Relaxed structures from a DFT study of IrHF5 adsorbed on Al/Ir-terminated IrAl(110)

They can include metastable forms and reference structures, such as a clean host or a free molecule. Learned potentials proposed many of the starting structures, and made any amorphous part.

A slab (Al32F5HIr33), relaxed in rev-vdW-DF2 with the first 32 atoms held:
71
Lattice="10.4141 0 0 -3.4714 9.8185 0 0 0 25" pbc="T T F"
Ir 0.868 1.227 6
Al 3.471 1.227 6
Ir 6.075 1.227 6
Al 8.678 1.227 6
Al 0 3.682 6
Ir 2.603 3.682 6
Al 5.207 3.682 6
Ir 7.81 3.682 6
Ir -0.868 6.136 6
Al 1.736 6.136 6
Ir 4.339 6.136 6
Al 6.943 6.136 6
Al -1.736 8.591 6
Ir 0.868 8.591 6
Al 3.471 8.591 6
Ir 6.075 8.591 6
Al 0 0 8.126
Ir 2.603 0 8.126
Al 5.207 0 8.126
Ir 7.81 0 8.126
Ir -0.868 2.455 8.126
Al 1.736 2.455 8.126
Ir 4.339 2.455 8.126
Al 6.943 2.455 8.126
Al -1.736 4.909 8.126
Ir 0.868 4.909 8.126
Al 3.471 4.909 8.126
Ir 6.075 4.909 8.126
Ir -2.603 7.364 8.126
Al 0 7.364 8.126
Ir 2.603 7.364 8.126
Al 5.207 7.364 8.126
Ir 0.889 1.226 10.204
Ir 6.098 1.211 10.158
Al 8.716 1.276 10.227
Al 0.017 3.699 10.25
Ir 2.622 3.668 10.206
Ir 7.816 3.7 10.199
Ir -0.88 6.145 10.211
Al 1.725 6.115 10.249
Ir 4.347 6.117 10.204
Al 3.438 8.54 10.227
Ir 0.852 8.58 10.199
Ir 6.054 8.606 10.178
Al 3.508 1.214 10.283
Al 5.231 3.652 10.283
Al 6.925 6.156 10.296
Al -1.76 8.602 10.297
Ir 7.724 0.061 12.113
Ir -0.825 2.488 12.224
Ir 2.586 7.312 12.224
Ir 2.642 0.004 12.305
Ir 4.426 2.393 12.296
Ir 0.873 4.906 12.273
Ir 6.084 4.873 12.305
Ir 7.727 7.423 12.297
Al 1.786 2.46 12.491
Al -1.742 4.937 12.491
Al 3.483 4.859 12.491
Al -0.029 7.361 12.491
Al 0.106 0.076 12.924
Al 6.981 2.452 12.939
Al 5.17 7.24 12.922
Al 1.752 9.783 12.94
H 5.172 9.231 13.305
F 9.919 0.239 14.705
F 7.366 1.995 14.693
F 4.817 7.751 14.705
F 2.31 9.573 14.694
Ir 4.371 9.796 14.772
F 7.65 0.113 16.705

A slab (Al32F5HIr33), relaxed in rev-vdW-DF2 with the first 32 atoms held:
71
Lattice="10.4141 0 0 -3.4714 9.8185 0 0 0 25" pbc="T T F"
Ir 0.868 1.227 6
Al 3.471 1.227 6
Ir 6.075 1.227 6
Al 8.678 1.227 6
Al 0 3.682 6
Ir 2.603 3.682 6
Al 5.207 3.682 6
Ir 7.81 3.682 6
Ir -0.868 6.136 6
Al 1.736 6.136 6
Ir 4.339 6.136 6
Al 6.943 6.136 6
Al -1.736 8.591 6
Ir 0.868 8.591 6
Al 3.471 8.591 6
Ir 6.075 8.591 6
Al 0 0 8.126
Ir 2.603 0 8.126
Al 5.207 0 8.126
Ir 7.81 0 8.126
Ir -0.868 2.455 8.126
Al 1.736 2.455 8.126
Ir 4.339 2.455 8.126
Al 6.943 2.455 8.126
Al -1.736 4.909 8.126
Ir 0.868 4.909 8.126
Al 3.471 4.909 8.126
Ir 6.075 4.909 8.126
Ir -2.603 7.364 8.126
Al 0 7.364 8.126
Ir 2.603 7.364 8.126
Al 5.207 7.364 8.126
Ir 0.868 1.246 10.199
Ir 6.091 1.214 10.206
Ir 2.586 3.692 10.206
Al 5.191 3.659 10.218
Ir 7.808 3.666 10.205
Ir 4.326 6.128 10.205
Al 6.909 6.088 10.246
Ir -0.899 6.15 10.178
Al -1.702 8.638 10.209
Ir 0.886 8.597 10.198
Ir 6.099 8.566 10.177
Al 3.485 1.246 10.255
Al 8.701 1.205 10.285
Al -0.022 3.703 10.288
Al 1.707 6.15 10.285
Al 3.499 8.577 10.289
Ir 2.616 0.015 12.216
Ir -2.576 7.402 12.165
Ir -0.856 2.446 12.302
Ir 4.361 2.483 12.26
Ir 6.022 4.833 12.261
Ir 0.803 4.96 12.289
Ir 2.593 7.371 12.302
Ir 4.41 9.774 12.289
Al 5.23 0.013 12.482
Al 6.976 2.419 12.514
Al 1.741 2.479 12.482
Al 3.428 4.928 12.514
Al 0.015 0.013 12.909
Al 0.008 7.381 12.908
Al -1.697 4.841 12.953
H 6.92 6.108 13.033
Al 5.13 7.377 12.953
F 8.391 5.423 14.681
F 5.788 7.264 14.681
Ir -2.549 7.439 14.71
F -0.497 7.62 14.674
F -3.063 9.434 14.675
F -2.532 7.463 16.679

A slab (Al32F5HIr33), relaxed in rev-vdW-DF2 with the first 32 atoms held:
71
Lattice="10.4141 0 0 -3.4714 9.8185 0 0 0 25" pbc="T T F"
Ir 0.868 1.227 6
Al 3.471 1.227 6
Ir 6.075 1.227 6
Al 8.678 1.227 6
Al 0 3.682 6
Ir 2.603 3.682 6
Al 5.207 3.682 6
Ir 7.81 3.682 6
Ir -0.868 6.136 6
Al 1.736 6.136 6
Ir 4.339 6.136 6
Al 6.943 6.136 6
Al -1.736 8.591 6
Ir 0.868 8.591 6
Al 3.471 8.591 6
Ir 6.075 8.591 6
Al 0 0 8.126
Ir 2.603 0 8.126
Al 5.207 0 8.126
Ir 7.81 0 8.126
Ir -0.868 2.455 8.126
Al 1.736 2.455 8.126
Ir 4.339 2.455 8.126
Al 6.943 2.455 8.126
Al -1.736 4.909 8.126
Ir 0.868 4.909 8.126
Al 3.471 4.909 8.126
Ir 6.075 4.909 8.126
Ir -2.603 7.364 8.126
Al 0 7.364 8.126
Ir 2.603 7.364 8.126
Al 5.207 7.364 8.126
Ir 0.899 1.212 10.178
Ir 6.088 1.235 10.205
Al 3.505 1.275 10.246
Ir 2.606 3.697 10.204
Al 5.223 3.703 10.218
Ir 7.828 3.671 10.206
Ir -0.868 6.117 10.199
Ir 4.324 6.149 10.206
Al -1.769 8.543 10.209
Ir 0.844 8.615 10.178
Ir 6.057 8.585 10.199
Al 8.706 1.213 10.285
Al 0.022 3.659 10.288
Al 6.93 6.118 10.255
Al 1.713 6.157 10.285
Al 3.443 8.604 10.288
Ir 7.799 7.346 12.217
Ir -0.896 9.778 12.164
Ir -0.804 2.402 12.289
Ir 4.39 2.529 12.262
Ir 0.857 4.915 12.302
Ir 6.054 4.879 12.259
Ir 2.533 7.406 12.288
Ir 4.348 9.81 12.302
Al 6.985 2.434 12.513
Al 3.438 4.943 12.514
Al 8.673 4.883 12.482
Al 5.184 7.35 12.482
Al -0.015 7.347 12.907
Al 6.932 9.799 12.906
H 3.492 1.253 13.031
Al 1.696 2.519 12.956
Al 1.809 9.801 12.953
F 4.621 0.094 14.68
F 2.021 1.933 14.682
F -0.411 7.74 14.673
F -2.979 9.556 14.672
Ir -0.927 9.735 14.708
F -0.948 9.711 16.677
